Relaxed point defects in Al5PSi18C20N4 (P1)

Each is one defect in a periodic cell, named by the atoms that it adds and removes. Nearby atoms may have rearranged, and its site needn't be the most stable one. Unless it was free, the lattice is the bulk crystal's, which may come from another functional.

One interstitial N atom (Al20C80N17P4Si72, charge -1), loosely relaxed in r2SCAN:
193
Lattice="0.0003 -12.3267 0.0004 10.6796 6.1631 -0.0032 -0.0042 -0.0006 15.1366" pbc="T T T"
Si 0.042 -9.234 0.014
Si 2.614 -7.588 0.019
Al 10.673 0.014 0.001
P 2.662 -10.48 0.072
C 2.662 -4.606 1.834
C 8.009 -4.611 1.83
C 8.005 1.551 1.827
C 2.633 -10.695 1.897
C 5.336 -9.227 1.904
C 2.651 -7.657 1.927
C 8.012 -7.692 1.895
C 5.332 -3.069 1.893
C 10.669 -3.057 1.918
C 2.652 -1.527 1.896
C 8.01 -1.527 1.896
C 10.67 3.089 1.903
C 5.333 -6.153 1.98
C 10.672 -6.149 1.976
C 5.323 0.007 1.971
C 10.666 0.016 1.989
Si 1.751 -9.178 2.549
Si 4.446 -7.677 2.52
Si 7.1 -6.162 2.5
Si 1.749 -6.141 2.525
Si 4.462 -4.617 2.5
Si 9.804 -4.617 2.507
Si 1.765 -3.053 2.498
Si 7.108 -3.058 2.485
Si 4.442 -1.517 2.496
Si 9.782 -1.512 2.526
Si 1.757 0.024 2.49
Si 7.086 0.002 2.493
Si 9.794 1.547 2.509
Si 4.457 1.552 2.494
Si 7.11 3.104 2.488
Si 9.793 4.645 2.512
N 1.769 -9.214 4.311
N 4.442 -7.701 4.304
N 1.788 -6.132 4.3
N 7.137 -6.145 4.28
N 4.429 -4.602 4.282
N 9.771 -4.6 4.287
N 1.775 -3.079 4.271
N 7.12 -3.081 4.262
N 4.437 -1.541 4.288
N 9.779 -1.535 4.307
N 1.797 0.029 4.277
N 7.131 0.021 4.275
N 4.431 1.567 4.284
N 9.763 1.566 4.287
N 7.121 3.087 4.265
N 9.784 4.626 4.295
Al 0.884 -10.771 5.009
Al 3.555 -9.232 5.025
Al 0.881 -7.676 5.028
Al 6.229 -7.692 5
Al 3.561 -6.151 5.017
Al 8.905 -6.153 5.013
Al 0.874 -4.607 5.004
Al 6.221 -4.614 4.997
Al 3.553 -3.069 5.007
Al 8.892 -3.07 5.017
Al 0.893 -1.521 4.994
Al 6.224 -1.53 4.987
Al 3.565 0.013 5.004
Al 8.896 0.013 5.011
Al 6.22 1.552 4.996
Al 8.891 3.097 5.016
C 0.891 -10.783 6.97
C 3.562 -9.242 6.984
C 0.892 -7.703 6.982
C 6.233 -7.7 6.967
C 3.561 -6.162 6.978
C 8.903 -6.16 6.975
C 0.884 -4.627 6.958
C 6.23 -4.62 6.963
C 3.558 -3.083 6.966
C 8.9 -3.08 6.978
C 0.893 -1.538 6.958
C 6.234 -1.54 6.952
C 3.564 0.003 6.968
C 8.904 0 6.969
C 6.232 1.544 6.963
C 8.899 3.086 6.977
Si 1.783 -9.247 7.585
Si 4.453 -7.702 7.584
Si 1.778 -6.164 7.578
Si 7.121 -6.162 7.576
Si 4.451 -4.622 7.575
Si 9.794 -4.623 7.58
Si 1.774 -3.09 7.556
Si 7.119 -3.08 7.572
Si 4.454 -1.542 7.565
Si 9.792 -1.541 7.581
Si 1.782 0.001 7.573
Si 7.124 -0.002 7.566
Si 4.453 1.541 7.578
Si 9.79 1.538 7.572
Si 7.119 3.084 7.577
Si 9.794 4.625 7.576
C 1.769 -3.105 9.441
C 1.788 -9.256 9.49
C 4.456 -7.706 9.492
C 1.779 -6.174 9.481
C 7.122 -6.167 9.486
C 4.455 -4.628 9.478
C 9.799 -4.628 9.483
C 7.122 -3.084 9.477
C 4.456 -1.547 9.466
C 9.798 -1.549 9.486
C 1.784 -0.01 9.477
C 7.129 -0.009 9.467
C 4.46 1.533 9.479
C 9.791 1.531 9.472
C 7.118 3.081 9.483
C 9.798 4.622 9.484
Si 2.662 -1.579 10.048
Si 0.01 -9.255 10.104
Si 2.674 -7.713 10.102
Si 0.002 -6.17 10.105
Si 5.342 -6.166 10.109
Si 2.668 -4.632 10.073
Si 8.016 -4.624 10.084
Si 0 -3.095 10.085
Si 5.34 -3.086 10.092
Si 8.018 -1.548 10.093
Si 0.011 -0.003 10.112
Si 5.356 -0.008 10.09
Si 2.683 1.526 10.102
Si 8.012 1.535 10.08
Si 5.337 3.073 10.108
Si 8.017 4.618 10.097
C 2.647 -1.624 11.902
C 0.019 -9.264 12.006
C 2.675 -7.717 11.999
C 0 -6.169 12.017
C 5.344 -6.165 12.026
C 2.668 -4.642 11.962
C 8.021 -4.623 11.976
C -0.004 -3.101 11.984
C 5.341 -3.092 11.995
C 8.03 -1.554 11.995
C 0.017 -0.001 12.034
C 5.367 -0.013 11.98
C 2.705 1.498 12.005
C 8.009 1.538 11.968
C 5.337 3.073 12.013
C 8.022 4.619 12.001
Si 3.566 -0.131 12.534
Si 0.949 -10.791 12.637
Si 3.561 -9.262 12.643
Si 0.897 -7.719 12.635
Si 6.239 -7.72 12.636
Si 3.542 -6.162 12.61
Si 8.899 -6.154 12.613
Si 0.907 -4.625 12.611
Si 6.254 -4.616 12.618
Si 3.553 -3.115 12.584
Si 8.919 -3.098 12.601
Si 0.901 -1.576 12.618
Si 6.246 -1.558 12.632
Si 8.885 0.009 12.606
Si 6.24 1.534 12.623
Si 8.904 3.062 12.594
C 3.57 -0.462 14.297
C 1.036 -10.701 14.546
C 6.265 -7.757 14.498
C 0.888 -7.748 14.506
C 3.45 -6.075 14.515
C 8.817 -6.099 14.514
C 0.983 -4.567 14.517
C 6.336 -4.558 14.518
C 3.551 -3.201 14.53
C 8.93 -3.141 14.544
C 0.871 -1.639 14.488
C 6.304 -1.623 14.491
C 8.794 0.063 14.509
C 6.363 1.619 14.513
C 8.911 3.028 14.536
C 3.55 -9.055 14.581
N 3.791 0.899 14.67
Si 7.988 -7.695 15.124
Al 5.347 -6.157 15.13
P 2.654 -4.627 15.105
P 8.006 -4.619 15.109
Si 0.015 -3.097 15.135
Si 5.369 -3.068 15.12
Si 2.6 -1.664 15.124
Si 7.997 -1.541 15.125
Al 0.049 0.004 15.131
Al 5.363 -0.01 15.107
P 8.001 1.554 15.101
Si 5.37 3.095 15.132

One interstitial N atom (Al20C80N17P4Si72, charge -3), loosely relaxed in r2SCAN:
193
Lattice="0.0003 -12.3267 0.0004 10.6796 6.1631 -0.0032 -0.0042 -0.0006 15.1366" pbc="T T T"
Al 0.006 -12.32 0.002
Si 0.043 -9.254 0.021
Al 0.01 -6.177 0.007
Al 5.334 -6.183 0.03
Si 0.032 -3.087 0.004
Si 5.373 -3.087 0.001
Al 5.332 0.011 0.025
C 2.586 1.405 1.7
C 2.586 -7.563 1.788
C 2.666 -4.601 1.824
C 8.005 -4.626 1.821
C 8.027 1.527 1.824
C 5.503 3.079 1.792
C 0.016 -9.247 1.912
C 5.333 -3.083 1.894
C 2.669 -1.558 1.889
C 8.005 -1.54 1.886
C 10.675 3.081 1.9
C 8.031 4.636 1.891
C 5.319 -6.192 1.999
C 10.657 -6.174 1.976
C 5.317 0.021 1.998
C 10.65 0.008 1.98
Si 7.079 -6.179 2.499
Si 1.743 -6.147 2.477
Si 4.471 -4.652 2.502
Si 9.814 -4.622 2.497
Si 1.78 -3.069 2.485
Si 7.11 -3.071 2.481
Si 4.456 -1.517 2.513
Si 9.799 -1.543 2.51
Si 1.752 -0.022 2.467
Si 7.08 -0.007 2.5
Si 9.798 1.526 2.501
Si 7.147 3.093 2.465
Si 9.79 4.64 2.511
Si 1.911 -9.229 2.556
Si 4.376 -7.833 2.578
Si 4.406 1.651 2.57
N 3.545 -9.277 3.096
N 1.789 -6.139 4.275
N 7.163 -6.143 4.277
N 4.425 -4.584 4.281
N 9.742 -4.629 4.277
N 1.778 -3.085 4.263
N 7.119 -3.089 4.258
N 4.439 -1.583 4.295
N 9.752 -1.529 4.292
N 1.798 0.009 4.267
N 7.169 -0.002 4.277
N 9.774 1.561 4.284
N 7.143 3.076 4.26
N 9.79 4.612 4.296
N 1.561 -9.237 4.383
N 4.54 -7.553 4.411
N 4.557 1.374 4.417
Al 3.559 -9.253 4.901
Al 0.851 -10.787 5.008
Al 0.853 -7.687 5.012
Al 6.255 -7.682 5.007
Al 8.904 -6.162 4.996
Al 3.569 -6.136 5.02
Al 0.886 -4.621 4.987
Al 6.217 -4.631 4.978
Al 3.553 -3.082 5.002
Al 8.901 -3.079 4.993
Al 0.898 -1.527 4.982
Al 6.226 -1.528 4.977
Al 3.578 -0.029 5.024
Al 8.907 0.003 4.996
Al 6.262 1.52 5.017
Al 8.896 3.088 5.004
C 3.558 -9.244 6.939
C 0.883 -10.799 6.98
C 0.883 -7.684 6.982
C 6.249 -7.705 6.98
C 8.902 -6.162 6.966
C 3.55 -6.149 6.989
C 0.888 -4.615 6.96
C 6.228 -4.622 6.956
C 3.556 -3.08 6.971
C 8.901 -3.079 6.966
C 0.891 -1.539 6.956
C 6.23 -1.535 6.956
C 3.55 -0.011 6.991
C 8.903 0.005 6.967
C 6.252 1.547 6.987
C 8.904 3.085 6.971
Si 1.786 -9.242 7.542
Si 4.447 -7.71 7.544
Si 4.448 1.548 7.543
Si 1.776 -6.157 7.576
Si 7.122 -6.166 7.567
Si 4.446 -4.622 7.569
Si 9.792 -4.626 7.567
Si 1.777 -3.078 7.562
Si 7.118 -3.079 7.557
Si 4.447 -1.539 7.571
Si 9.791 -1.534 7.569
Si 1.777 -0.003 7.575
Si 7.123 0.004 7.569
Si 9.791 1.543 7.563
Si 7.126 3.085 7.578
Si 9.792 4.625 7.562
C 1.778 -9.242 9.462
C 4.452 -7.704 9.468
C 1.776 -6.16 9.485
C 7.12 -6.161 9.478
C 4.453 -4.621 9.474
C 9.787 -4.624 9.471
C 1.777 -3.079 9.469
C 7.118 -3.08 9.47
C 4.454 -1.544 9.48
C 9.787 -1.538 9.478
C 1.775 -0.004 9.484
C 7.121 -0.005 9.479
C 4.452 1.54 9.462
C 9.793 1.54 9.469
C 7.123 3.085 9.481
C 9.793 4.624 9.473
Si 2.671 -10.783 10.069
Si -0.001 -9.247 10.078
Si 2.673 -7.708 10.084
Si -0.002 -6.162 10.099
Si 5.338 -6.165 10.09
Si 2.669 -4.62 10.074
Si 8.009 -4.621 10.076
Si -0.002 -3.084 10.086
Si 5.339 -3.085 10.089
Si 2.671 -1.544 10.086
Si 8.011 -1.543 10.09
Si -0.002 0 10.099
Si 5.339 0.002 10.089
Si 8.012 1.541 10.074
Si 5.337 3.079 10.081
Si 8.014 4.622 10.087
C 2.67 -10.783 11.958
C 2.673 -7.708 11.987
C -0.004 -6.161 12.009
C 5.338 -6.161 11.997
C 10.675 -6.164 12.005
C 2.669 -4.616 11.962
C 8.008 -4.618 11.967
C -0.003 -3.088 11.988
C 5.339 -3.089 11.988
C 10.672 -3.087 11.965
C 2.672 -1.549 11.985
C 8.012 -1.546 11.994
C 5.34 -0.001 11.995
C 8.014 1.542 11.961
C 5.337 3.075 11.979
C 8.016 4.621 11.987
Si 0.9 -10.775 12.601
Si 3.56 -9.259 12.607
Si 0.884 -7.723 12.616
Si 6.229 -7.714 12.614
Si 8.881 -6.152 12.606
Si 3.544 -6.15 12.599
Si 0.906 -4.619 12.614
Si 6.243 -4.621 12.616
Si 3.56 -3.093 12.595
Si 8.903 -3.094 12.598
Si 0.89 -1.553 12.624
Si 6.227 -1.552 12.627
Si 3.546 0.006 12.593
Si 8.882 0.009 12.607
Si 6.247 1.541 12.604
Si 8.898 3.07 12.594
C 0.965 -10.729 14.475
C 3.558 -9.309 14.529
C 0.881 -7.779 14.462
C 6.242 -7.765 14.46
C 3.452 -6.1 14.479
C 8.785 -6.111 14.5
C 0.983 -4.566 14.513
C 6.318 -4.571 14.512
C 3.562 -3.138 14.527
C 8.902 -3.139 14.53
C 0.897 -1.612 14.488
C 6.232 -1.606 14.488
C 3.451 0.035 14.467
C 8.789 0.05 14.501
C 6.33 1.584 14.484
C 8.901 3.024 14.53
Si 2.609 -7.684 15.12
Si 7.958 -7.702 15.131
P 2.658 -4.627 15.11
P 7.99 -4.626 15.111
Si 2.632 -1.538 15.126
Si 7.964 -1.542 15.129
P 2.629 1.501 15.099
P 7.989 1.533 15.11
Si 5.393 3.073 15.124

One interstitial N atom (Al20C80N17P4Si72, charge -2, atomic moments summing to 0.7 μB), loosely relaxed in r2SCAN:
193
Lattice="0.0003 -12.3267 0.0004 10.6796 6.1631 -0.0032 -0.0042 -0.0006 15.1366" pbc="T T T"
Si 0.041 -9.254 0.01
Al 0 -6.171 0.002
Al 5.331 -6.174 0.018
Si 0.026 -3.088 0.002
Si 5.371 -3.088 -0.003
Al 5.329 0.002 0.016
C 2.587 1.396 1.707
C 2.589 -7.552 1.791
C 2.661 -4.598 1.823
C 8.01 -4.623 1.822
C 8 1.537 1.828
C 5.424 3.078 1.826
C 0.029 -9.246 1.902
C 8.004 -7.701 1.896
C 5.336 -3.084 1.893
C 2.665 -1.561 1.887
C 8.012 -1.543 1.887
C 10.666 3.081 1.899
C 5.324 -6.169 1.994
C 10.646 -6.181 1.974
C 5.323 -0.003 1.993
C 10.641 0.015 1.978
Si 1.929 -9.23 2.487
Si 7.087 -6.169 2.502
Si 1.731 -6.132 2.477
Si 4.463 -4.635 2.505
Si 9.822 -4.62 2.494
Si 1.771 -3.069 2.487
Si 7.114 -3.071 2.481
Si 4.45 -1.533 2.516
Si 9.808 -1.545 2.507
Si 1.738 -0.038 2.468
Si 7.088 -0.016 2.502
Si 9.785 1.533 2.503
Si 7.116 3.093 2.496
Si 9.776 4.632 2.513
Si 4.371 -7.722 2.593
Si 4.396 1.551 2.583
N 3.626 -9.272 3.04
N 1.691 -9.244 4.321
N 1.793 -6.134 4.272
N 7.169 -6.135 4.278
N 4.427 -4.579 4.283
N 9.772 -4.615 4.276
N 1.774 -3.086 4.264
N 7.127 -3.089 4.258
N 4.441 -1.586 4.295
N 9.784 -1.545 4.291
N 1.8 0 4.264
N 7.174 -0.01 4.278
N 9.767 1.56 4.284
N 7.125 3.075 4.275
N 9.782 4.611 4.296
N 4.537 -7.537 4.41
N 4.547 1.364 4.412
Al 3.631 -9.247 4.916
Al 0.889 -10.782 4.989
Al 0.895 -7.698 4.99
Al 6.262 -7.666 5.02
Al 8.917 -6.153 4.999
Al 3.566 -6.116 5.035
Al 0.88 -4.619 4.992
Al 6.221 -4.623 4.984
Al 3.549 -3.08 5.009
Al 8.907 -3.079 4.997
Al 0.891 -1.532 4.986
Al 6.229 -1.536 4.983
Al 3.572 -0.047 5.036
Al 8.919 -0.008 4.999
Al 6.266 1.504 5.028
Al 8.892 3.086 5.013
C 3.572 -9.243 6.938
C 0.892 -10.791 6.963
C 0.893 -7.693 6.963
C 6.251 -7.702 6.984
C 8.905 -6.16 6.966
C 3.552 -6.148 6.994
C 0.888 -4.617 6.961
C 6.228 -4.621 6.958
C 3.556 -3.08 6.974
C 8.902 -3.079 6.965
C 0.89 -1.538 6.957
C 6.231 -1.536 6.957
C 3.553 -0.011 6.995
C 8.906 0.002 6.966
C 6.252 1.543 6.989
C 8.901 3.085 6.975
Si 1.795 -9.243 7.541
Si 4.452 -7.706 7.554
Si 1.777 -6.16 7.575
Si 7.125 -6.162 7.571
Si 4.448 -4.62 7.575
Si 9.796 -4.623 7.563
Si 1.776 -3.078 7.565
Si 7.12 -3.079 7.56
Si 4.449 -1.541 7.576
Si 9.797 -1.538 7.564
Si 1.777 -0.001 7.573
Si 7.126 0 7.573
Si 4.453 1.544 7.553
Si 9.791 1.541 7.566
Si 7.125 3.084 7.582
Si 9.792 4.625 7.565
C 1.781 -9.243 9.459
C 4.452 -7.702 9.474
C 1.774 -6.162 9.483
C 7.121 -6.16 9.48
C 4.453 -4.62 9.478
C 9.791 -4.624 9.467
C 1.774 -3.079 9.469
C 7.119 -3.08 9.47
C 4.454 -1.544 9.483
C 9.791 -1.539 9.474
C 1.773 -0.003 9.481
C 7.122 -0.005 9.481
C 4.453 1.539 9.467
C 9.79 1.54 9.471
C 7.12 3.084 9.484
C 9.79 4.624 9.475
Si 0.001 -9.248 10.076
Si 2.672 -7.707 10.083
Si -0.003 -6.162 10.099
Si 5.339 -6.163 10.093
Si 2.667 -4.62 10.073
Si 8.012 -4.62 10.075
Si 5.34 -3.085 10.09
Si 2.669 -1.544 10.085
Si 8.013 -1.544 10.089
Si -0.004 0 10.098
Si 5.34 0 10.092
Si 2.671 1.543 10.068
Si 8.01 1.541 10.077
Si 5.335 3.079 10.085
Si 10.675 3.079 10.083
Si 8.011 4.622 10.09
C 2.666 -10.785 11.958
C 2.669 -7.707 11.988
C 5.337 -6.161 12.003
C 10.671 -6.165 12.006
C 2.665 -4.616 11.961
C 8.009 -4.619 11.967
C 5.337 -3.089 11.988
C 10.673 -3.088 11.965
C 2.668 -1.549 11.984
C 8.012 -1.545 11.994
C 5.339 -0.001 12.001
C 10.673 0.004 12.007
C 8.008 1.543 11.966
C 5.332 3.075 11.985
C 10.673 3.075 11.985
C 8.01 4.619 11.992
Si 0.897 -10.778 12.599
Si 3.553 -9.259 12.601
Si 0.88 -7.721 12.613
Si 6.224 -7.716 12.619
Si 8.877 -6.154 12.606
Si 3.541 -6.147 12.595
Si 0.903 -4.617 12.612
Si 6.244 -4.619 12.613
Si 3.558 -3.093 12.591
Si 8.902 -3.094 12.594
Si 0.886 -1.554 12.623
Si 6.227 -1.554 12.625
Si 3.542 0.004 12.59
Si 8.879 0.011 12.606
Si 6.241 1.543 12.607
Si 8.895 3.07 12.595
C 0.962 -10.734 14.478
C 3.541 -9.309 14.531
C 0.877 -7.775 14.463
C 6.228 -7.771 14.475
C 3.448 -6.096 14.479
C 8.777 -6.115 14.503
C 0.98 -4.565 14.514
C 6.318 -4.569 14.512
C 3.56 -3.137 14.525
C 8.901 -3.139 14.529
C 0.893 -1.613 14.488
C 6.233 -1.608 14.488
C 3.447 0.032 14.468
C 8.78 0.054 14.503
C 6.316 1.591 14.499
C 8.893 3.025 14.533
Si 2.604 -7.674 15.109
Si 7.95 -7.705 15.131
Al 10.673 -6.164 15.13
P 2.654 -4.622 15.106
P 7.989 -4.625 15.109
Si 2.627 -1.544 15.122
Si 7.963 -1.543 15.127
P 2.625 1.495 15.091
P 7.979 1.537 15.111
Si 5.356 3.073 15.12

One interstitial C atom (Al20C81N16P4Si72, charge +2), loosely relaxed in r2SCAN:
193
Lattice="0.0003 -12.3267 0.0004 10.6796 6.1631 -0.0032 -0.0042 -0.0006 15.1366" pbc="T T T"
C 2.658 -4.625 1.832
C 7.975 -4.625 1.788
C 2.664 1.539 1.817
C 8.003 1.539 1.826
C 5.333 -9.246 1.901
C 2.664 -7.699 1.885
C 8.005 -7.703 1.891
C 5.324 -3.085 1.893
C 10.666 -3.084 1.879
C 2.665 -1.549 1.884
C 8.003 -1.543 1.89
C 10.67 3.082 1.899
C 5.321 -6.167 1.972
C 10.667 -6.163 1.962
C 5.329 -0.004 1.979
C 10.667 -0.004 1.977
Si 1.771 -9.224 2.45
Si 9.752 -4.632 2.419
Si 4.445 -7.696 2.507
Si 1.75 -6.174 2.499
Si 7.082 -6.176 2.484
Si 4.455 -4.634 2.498
Si 1.765 -3.074 2.49
Si 7.096 -3.07 2.474
Si 4.446 -1.535 2.506
Si 9.785 -1.532 2.505
Si 1.761 -0.025 2.457
Si 7.096 -0.011 2.495
Si 4.464 1.53 2.497
Si 9.799 1.531 2.5
Si 7.11 3.092 2.485
Si 9.786 4.631 2.507
N 1.772 -9.255 4.242
N 9.671 -4.61 4.181
N 4.43 -7.716 4.291
N 1.789 -6.161 4.282
N 7.11 -6.156 4.266
N 4.418 -4.613 4.279
N 1.775 -3.087 4.269
N 7.095 -3.088 4.251
N 4.432 -1.552 4.29
N 9.782 -1.557 4.297
N 1.793 0.002 4.255
N 7.134 0.007 4.276
N 4.426 1.551 4.285
N 9.767 1.552 4.281
N 7.119 3.075 4.262
N 9.783 4.622 4.299
Al 0.794 -10.795 4.653
Al 3.554 -9.243 4.994
Al 0.887 -7.704 4.991
Al 6.22 -7.706 4.981
Al 3.559 -6.163 5.002
Al 8.868 -6.167 4.973
Al 0.879 -4.624 4.99
Al 6.205 -4.623 4.983
Al 3.55 -3.083 5.005
Al 8.858 -3.073 4.971
Al 0.889 -1.541 4.992
Al 6.221 -1.536 4.978
Al 3.567 -0.003 4.986
Al 8.902 0.002 5.001
Al 6.228 1.541 4.989
Al 8.892 3.083 5.005
C 0.381 -10.798 6.557
C 6.24 -1.533 6.949
C 3.624 -9.226 6.966
C 0.908 -7.716 6.975
C 6.237 -7.707 6.951
C 3.564 -6.162 6.97
C 8.85 -6.194 6.956
C 0.892 -4.621 6.96
C 6.22 -4.621 6.957
C 3.562 -3.082 6.972
C 8.851 -3.045 6.952
C 0.908 -1.528 6.974
C 3.63 -0.015 6.96
C 8.916 -0.002 6.965
C 6.254 1.544 6.956
C 8.914 3.088 6.968
C 1.413 -10.783 7.297
Si 4.489 -7.672 7.581
Si 7.073 -6.176 7.577
Si 1.789 -6.142 7.582
Si 4.445 -4.625 7.579
Si 9.499 -4.623 7.618
Si 1.788 -3.103 7.581
Si 7.073 -3.072 7.577
Si 4.489 -1.574 7.582
Si 9.793 -1.532 7.586
Si 7.136 0.001 7.57
Si 4.5 1.543 7.586
Si 9.794 1.541 7.573
Si 7.134 3.085 7.57
Si 9.791 4.619 7.586
Si 1.966 -9.034 7.713
Si 1.968 -0.213 7.707
C 1.804 -9.22 9.543
C 4.461 -7.699 9.486
C 1.782 -6.161 9.488
C 7.117 -6.165 9.48
C 4.454 -4.624 9.479
C 9.798 -4.623 9.456
C 1.783 -3.083 9.483
C 7.117 -3.08 9.474
C 4.462 -1.544 9.485
C 9.794 -1.539 9.479
C 1.805 -0.022 9.542
C 7.124 -0.002 9.475
C 4.464 1.539 9.477
C 9.796 1.54 9.472
C 7.124 3.084 9.47
C 9.795 4.624 9.48
Si -0.003 -9.231 10.099
Si 2.697 -7.668 10.141
Si 0.001 -6.157 10.11
Si 5.341 -6.158 10.114
Si 2.676 -4.622 10.092
Si 7.993 -4.622 10.095
Si 0 -3.089 10.098
Si 5.34 -3.09 10.103
Si 2.697 -1.58 10.139
Si 8.011 -1.539 10.095
Si -0.002 -0.014 10.11
Si 5.352 -0.003 10.109
Si 2.703 1.543 10.114
Si 8.015 1.542 10.08
Si 5.352 3.083 10.097
Si 8.011 4.618 10.095
C 0 -12.323 12.012
C -0.002 -9.253 11.986
C 2.681 -7.7 12.02
C -0.001 -6.161 12.018
C 5.34 -6.161 12.02
C 2.672 -4.619 11.977
C 8.013 -4.62 11.969
C -0.001 -3.087 11.991
C 5.338 -3.089 11.993
C 2.681 -1.551 12.019
C 8.014 -1.545 11.993
C 5.342 0 12.018
C 2.678 1.544 11.984
C 8.012 1.544 11.969
C 5.341 3.076 11.991
C 8.014 4.619 11.993
Si 0.909 -10.779 12.613
Si 3.57 -9.254 12.608
Si 0.889 -7.715 12.627
Si 6.232 -7.718 12.627
Si 8.881 -6.156 12.604
Si 3.547 -6.145 12.621
Si 0.906 -4.616 12.618
Si 6.243 -4.616 12.611
Si 3.565 -3.101 12.61
Si 8.9 -3.09 12.594
Si 0.888 -1.558 12.629
Si 6.232 -1.556 12.627
Si 3.55 0.009 12.617
Si 8.881 0.011 12.605
Si 6.25 1.547 12.614
Si 8.901 3.069 12.595
C 0.983 -10.727 14.509
C 3.563 -9.3 14.538
C 0.894 -7.772 14.487
C 6.235 -7.775 14.491
C 3.442 -6.107 14.513
C 8.78 -6.11 14.499
C 0.981 -4.564 14.518
C 6.313 -4.565 14.501
C 3.558 -3.142 14.539
C 8.896 -3.139 14.526
C 0.894 -1.613 14.489
C 6.234 -1.613 14.49
C 3.446 0.051 14.51
C 8.782 0.053 14.505
C 6.323 1.599 14.514
C 8.899 3.025 14.533
P 2.653 -10.788 15.1
Si 0.024 -9.249 15.117
Si 2.623 -7.7 15.118
Si 7.964 -7.705 15.121
Al -0.004 -6.165 15.131
Al 5.336 -6.166 15.127
P 2.647 -4.625 15.114
P 7.975 -4.626 15.086
Si 0.024 -3.088 15.135
Si 5.363 -3.089 15.129
Si 2.624 -1.545 15.118
Si 7.963 -1.54 15.12
Al -0.004 -0.004 15.115
Al 5.341 -0.002 15.13
P 7.99 1.538 15.107
Si 5.369 3.075 15.133
